Relaxed structures: Fm-3m NaCl(100) on F-43m ZnTe(110)

10 cells of NaCl(100) on 6 of ZnTe(110), with [021] along [001]; the film is strained by +4.0% and −2.0% in the plane and −0.2% along its normal. The learned potential PET-MAD placed the film on the substrate, for up to three pairs of terminations. DFT then relaxed up to 6 Å on each side of the interface, with the rest of the substrate held and the rest of the film rigid, and the same atoms of each slab alone.

The interface (70 Cl, 70 Na, 54 Te and 54 Zn atoms), relaxed in r2SCAN+rVV10:
248
Lattice="0 12.1707 0 -12.909 0 0 0 0 51.2" pbc="T T F"
Te -10.761 4.4 6.873
Te -6.458 4.4 6.873
Te -2.155 4.4 6.873
Te -10.761 10.485 6.873
Te -6.458 10.485 6.873
Te -2.155 10.485 6.873
Zn -8.611 5.62 7.601
Zn -4.308 5.62 7.601
Zn -0.005 5.62 7.601
Zn -8.611 11.705 7.601
Zn -4.308 11.705 7.601
Zn -0.005 11.705 7.601
Zn -10.759 3.059 9.133
Zn -6.456 3.059 9.133
Zn -2.153 3.059 9.133
Zn -10.759 9.144 9.133
Zn -6.456 9.144 9.133
Zn -2.153 9.144 9.133
Te -8.609 1.528 9.238
Te -4.306 1.528 9.238
Te -0.003 1.528 9.238
Te -8.609 7.613 9.238
Te -4.306 7.613 9.238
Te -0.003 7.613 9.238
Te -10.757 4.547 11.342
Te -6.454 4.547 11.342
Te -2.151 4.547 11.342
Te -10.757 10.633 11.342
Te -6.454 10.633 11.342
Te -2.151 10.633 11.342
Zn -8.605 6.075 11.385
Zn -4.302 6.075 11.385
Zn 0.001 6.075 11.385
Zn -8.605 12.16 11.385
Zn -4.302 12.16 11.385
Zn 0.001 12.16 11.385
Te -8.606 1.521 13.508
Te -4.303 1.521 13.508
Te 0 1.521 13.508
Zn -10.758 3.043 13.508
Zn -6.455 3.043 13.508
Zn -2.151 3.043 13.508
Te -8.606 7.607 13.508
Te -4.303 7.607 13.508
Te 0 7.607 13.508
Zn -10.758 9.128 13.508
Zn -6.455 9.128 13.508
Zn -2.151 9.128 13.508
Zn -8.606 0 15.659
Zn -4.303 0 15.659
Zn 0 0 15.659
Te -10.758 4.564 15.659
Te -6.455 4.564 15.659
Te -2.151 4.564 15.659
Zn -8.606 6.085 15.659
Zn -4.303 6.085 15.659
Zn 0 6.085 15.659
Te -10.758 10.649 15.659
Te -6.455 10.649 15.659
Te -2.151 10.649 15.659
Te -8.606 1.521 17.811
Te -4.303 1.521 17.811
Te 0 1.521 17.811
Zn -10.758 3.043 17.811
Zn -6.455 3.043 17.811
Zn -2.151 3.043 17.811
Te -8.606 7.607 17.811
Te -4.303 7.607 17.811
Te 0 7.607 17.811
Zn -10.758 9.128 17.811
Zn -6.455 9.128 17.811
Zn -2.151 9.128 17.811
Zn -12.901 6.073 19.937
Zn -8.588 6.072 19.933
Zn -4.285 6.07 19.93
Zn -8.614 12.165 19.944
Zn -0.014 12.163 19.938
Zn -4.318 0.02 19.991
Te -6.438 4.546 19.971
Te -2.142 4.54 19.974
Te -10.744 4.553 19.974
Te -10.768 10.645 19.961
Te -6.459 10.648 19.965
Te -2.17 10.652 19.964
Te -8.612 1.536 22.089
Te -0.015 1.54 22.076
Te -8.578 7.646 22.055
Te -4.28 7.621 22.07
Te 0.001 7.648 22.061
Te -4.322 1.475 22.198
Zn -6.444 3.042 22.156
Zn -2.216 3.028 22.157
Zn -10.778 3.056 22.166
Zn -10.73 9.16 22.151
Zn -6.397 9.177 22.164
Zn -2.144 9.197 22.169
Zn -4.39 5.625 23.689
Zn -8.688 5.669 23.679
Zn -0.076 5.667 23.692
Zn -12.833 11.742 23.73
Zn -8.515 11.737 23.755
Zn -4.224 12.02 24.302
Te -10.836 4.445 24.395
Te -6.554 4.421 24.394
Te -2.223 4.419 24.377
Te -10.674 10.502 24.4
Te -6.372 10.502 24.396
Te -2.061 10.519 24.412
Cl -4.242 0.838 26.55
Cl -0.324 2.014 27.533
Na -6.798 2.108 27.528
Na -2.803 3.325 27.502
Na -11.904 4.471 27.648
Cl -10.641 6.926 27.59
Cl -6.801 8.042 27.644
Na -9.379 9.356 27.608
Na -5.581 10.478 27.582
Na -1.586 11.717 27.591
Cl -8.095 11.829 27.603
Na -10.661 0.833 27.695
Cl -9.313 3.238 27.692
Na -8.047 5.65 27.715
Cl -1.552 5.78 27.712
Na -0.326 8.186 27.719
Cl -5.349 4.439 27.779
Na -4.186 6.91 27.78
Cl -3.013 9.362 27.773
Cl -11.99 10.593 27.78
Cl -6.718 2.014 30.381
Na -0.313 2.041 30.364
Cl -2.887 3.211 30.362
Na -9.34 3.254 30.428
Cl -11.93 4.469 30.426
Na -1.601 5.689 30.432
Na -10.645 6.917 30.382
Na -6.783 8.131 30.404
Cl -9.349 9.352 30.422
Cl -5.495 10.609 30.378
Na -8.084 11.79 30.387
Cl -1.676 11.816 30.396
Cl -10.654 0.837 30.455
Na -4.198 0.831 30.52
Na -5.466 4.471 30.46
Cl -8.061 5.684 30.462
Cl -4.196 6.912 30.5
Cl -0.32 8.138 30.475
Na -2.909 9.344 30.458
Na -11.942 10.567 30.465
Na -10.647 0.827 33.209
Cl -4.192 0.827 33.209
Na -6.774 2.045 33.209
Cl -0.32 2.045 33.209
Cl -9.356 3.262 33.209
Na -2.901 3.262 33.209
Na -11.938 4.479 33.209
Cl -5.483 4.479 33.209
Na -8.065 5.696 33.209
Cl -1.611 5.696 33.209
Cl -10.647 6.913 33.209
Na -4.192 6.913 33.209
Cl -6.774 8.13 33.209
Na -0.32 8.13 33.209
Na -9.356 9.347 33.209
Cl -2.901 9.347 33.209
Cl -11.938 10.564 33.209
Na -5.483 10.564 33.209
Cl -8.065 11.781 33.209
Na -1.611 11.781 33.209
Cl -10.647 0.827 35.98
Na -4.192 0.827 35.98
Cl -6.774 2.045 35.98
Na -0.32 2.045 35.98
Na -9.356 3.262 35.98
Cl -2.901 3.262 35.98
Cl -11.938 4.479 35.98
Na -5.483 4.479 35.98
Cl -8.065 5.696 35.98
Na -1.611 5.696 35.98
Na -10.647 6.913 35.98
Cl -4.192 6.913 35.98
Na -6.774 8.13 35.98
Cl -0.32 8.13 35.98
Cl -9.356 9.347 35.98
Na -2.901 9.347 35.98
Na -11.938 10.564 35.98
Cl -5.483 10.564 35.98
Na -8.065 11.781 35.98
Cl -1.611 11.781 35.98
Na -10.647 0.827 38.752
Cl -4.192 0.827 38.752
Na -6.774 2.045 38.752
Cl -0.32 2.045 38.752
Cl -9.356 3.262 38.752
Na -2.901 3.262 38.752
Na -11.938 4.479 38.752
Cl -5.483 4.479 38.752
Na -8.065 5.696 38.752
Cl -1.611 5.696 38.752
Cl -10.647 6.913 38.752
Na -4.192 6.913 38.752
Cl -6.774 8.13 38.752
Na -0.32 8.13 38.752
Na -9.356 9.347 38.752
Cl -2.901 9.347 38.752
Cl -11.938 10.564 38.752
Na -5.483 10.564 38.752
Cl -8.065 11.781 38.752
Na -1.611 11.781 38.752
Cl -10.646 0.829 41.512
Na -4.18 0.832 41.54
Cl -6.773 2.046 41.512
Na -0.307 2.049 41.54
Na -9.344 3.266 41.54
Cl -2.901 3.263 41.512
Cl -11.937 4.48 41.512
Na -5.471 4.483 41.54
Cl -8.064 5.697 41.512
Na -1.598 5.7 41.54
Na -10.634 6.917 41.54
Cl -4.192 6.914 41.512
Na -6.762 8.134 41.54
Cl -0.319 8.131 41.512
Cl -9.355 9.348 41.512
Na -2.889 9.351 41.54
Na -11.925 10.568 41.54
Cl -5.482 10.565 41.512
Na -8.053 11.786 41.54
Cl -1.61 11.782 41.512
Na -10.642 0.826 44.24
Na -6.769 2.043 44.24
Na -2.897 3.26 44.24
Na -11.933 4.477 44.24
Na -8.06 5.694 44.24
Na -4.188 6.911 44.24
Na -0.315 8.128 44.24
Na -9.351 9.345 44.24
Na -5.478 10.562 44.24
Na -1.606 11.78 44.24
Cl -4.189 0.825 44.345
Cl -0.317 2.042 44.345
Cl -9.353 3.259 44.345
Cl -5.48 4.476 44.345
Cl -1.607 5.693 44.345
Cl -10.644 6.91 44.345
Cl -6.771 8.127 44.345
Cl -2.898 9.344 44.345
Cl -11.935 10.562 44.345
Cl -8.062 11.779 44.345

The strained slab of Fm-3m NaCl(100) alone (70 Cl and 70 Na atoms), relaxed in r2SCAN+rVV10:
140
Lattice="0 12.1707 0 -12.909 0 0 0 0 30.24" pbc="T T F"
Cl -4.189 0.826 6.761
Cl -0.318 2.045 6.762
Cl -9.349 3.262 6.759
Cl -5.473 4.478 6.762
Cl -1.607 5.697 6.755
Cl -10.639 6.912 6.758
Cl -6.765 8.128 6.76
Cl -2.893 9.349 6.759
Cl -11.937 10.565 6.758
Cl -8.063 11.78 6.763
Na -10.643 0.826 6.866
Na -6.766 2.044 6.865
Na -2.903 3.263 6.867
Na -11.932 4.476 6.865
Na -8.052 5.693 6.865
Na -4.181 6.917 6.867
Na -0.304 8.126 6.86
Na -9.347 9.343 6.866
Na -5.472 10.562 6.864
Na -1.604 11.777 6.868
Cl -10.648 0.828 9.588
Na -4.194 0.826 9.556
Cl -6.771 2.044 9.591
Na -0.313 2.046 9.559
Na -9.349 3.264 9.551
Cl -2.9 3.264 9.592
Cl -11.932 4.483 9.587
Na -5.473 4.48 9.557
Cl -8.061 5.696 9.587
Na -1.605 5.695 9.554
Na -10.647 6.909 9.557
Cl -4.189 6.914 9.589
Na -6.77 8.125 9.556
Cl -0.315 8.128 9.587
Cl -9.36 9.345 9.59
Na -2.898 9.345 9.557
Na -11.935 10.562 9.554
Cl -5.484 10.562 9.587
Na -8.063 11.776 9.556
Cl -1.609 11.781 9.591
Na -10.647 0.83 12.349
Cl -4.193 0.83 12.349
Na -6.774 2.047 12.349
Cl -0.32 2.047 12.349
Cl -9.356 3.264 12.349
Na -2.902 3.264 12.349
Na -11.938 4.481 12.349
Cl -5.484 4.481 12.349
Na -8.065 5.699 12.349
Cl -1.611 5.699 12.349
Cl -10.647 6.916 12.349
Na -4.193 6.916 12.349
Cl -6.774 8.133 12.349
Na -0.32 8.133 12.349
Na -9.356 9.35 12.349
Cl -2.902 9.35 12.349
Cl -11.938 10.567 12.349
Na -5.484 10.567 12.349
Cl -8.065 11.784 12.349
Na -1.611 11.784 12.349
Cl -10.647 0.83 15.12
Na -4.193 0.83 15.12
Cl -6.774 2.047 15.12
Na -0.32 2.047 15.12
Na -9.356 3.264 15.12
Cl -2.902 3.264 15.12
Cl -11.938 4.481 15.12
Na -5.484 4.481 15.12
Cl -8.065 5.699 15.12
Na -1.611 5.699 15.12
Na -10.647 6.916 15.12
Cl -4.193 6.916 15.12
Na -6.774 8.133 15.12
Cl -0.32 8.133 15.12
Cl -9.356 9.35 15.12
Na -2.902 9.35 15.12
Na -11.938 10.567 15.12
Cl -5.484 10.567 15.12
Na -8.065 11.784 15.12
Cl -1.611 11.784 15.12
Na -10.647 0.83 17.891
Cl -4.193 0.83 17.891
Na -6.774 2.047 17.891
Cl -0.32 2.047 17.891
Cl -9.356 3.264 17.891
Na -2.902 3.264 17.891
Na -11.938 4.481 17.891
Cl -5.484 4.481 17.891
Na -8.065 5.699 17.891
Cl -1.611 5.699 17.891
Cl -10.647 6.916 17.891
Na -4.193 6.916 17.891
Cl -6.774 8.133 17.891
Na -0.32 8.133 17.891
Na -9.356 9.35 17.891
Cl -2.902 9.35 17.891
Cl -11.938 10.567 17.891
Na -5.484 10.567 17.891
Cl -8.065 11.784 17.891
Na -1.611 11.784 17.891
Cl -10.646 0.831 20.651
Na -4.18 0.835 20.68
Cl -6.774 2.049 20.651
Na -0.308 2.052 20.68
Na -9.344 3.269 20.68
Cl -2.901 3.266 20.651
Cl -11.937 4.483 20.651
Na -5.471 4.486 20.68
Cl -8.065 5.7 20.651
Na -1.599 5.703 20.68
Na -10.635 6.92 20.68
Cl -4.192 6.917 20.651
Na -6.762 8.137 20.68
Cl -0.319 8.134 20.651
Cl -9.355 9.351 20.651
Na -2.889 9.354 20.68
Na -11.926 10.571 20.68
Cl -5.483 10.568 20.651
Na -8.053 11.788 20.68
Cl -1.61 11.785 20.651
Na -10.642 0.829 23.379
Na -6.77 2.046 23.379
Na -2.897 3.263 23.379
Na -11.933 4.48 23.379
Na -8.06 5.697 23.379
Na -4.188 6.914 23.379
Na -0.315 8.131 23.379
Na -9.351 9.348 23.379
Na -5.479 10.565 23.379
Na -1.606 11.782 23.379
Cl -4.189 0.828 23.485
Cl -0.317 2.045 23.485
Cl -9.353 3.262 23.485
Cl -5.48 4.479 23.485
Cl -1.608 5.696 23.485
Cl -10.644 6.913 23.485
Cl -6.771 8.13 23.485
Cl -2.899 9.347 23.485
Cl -11.935 10.564 23.485
Cl -8.062 11.781 23.485
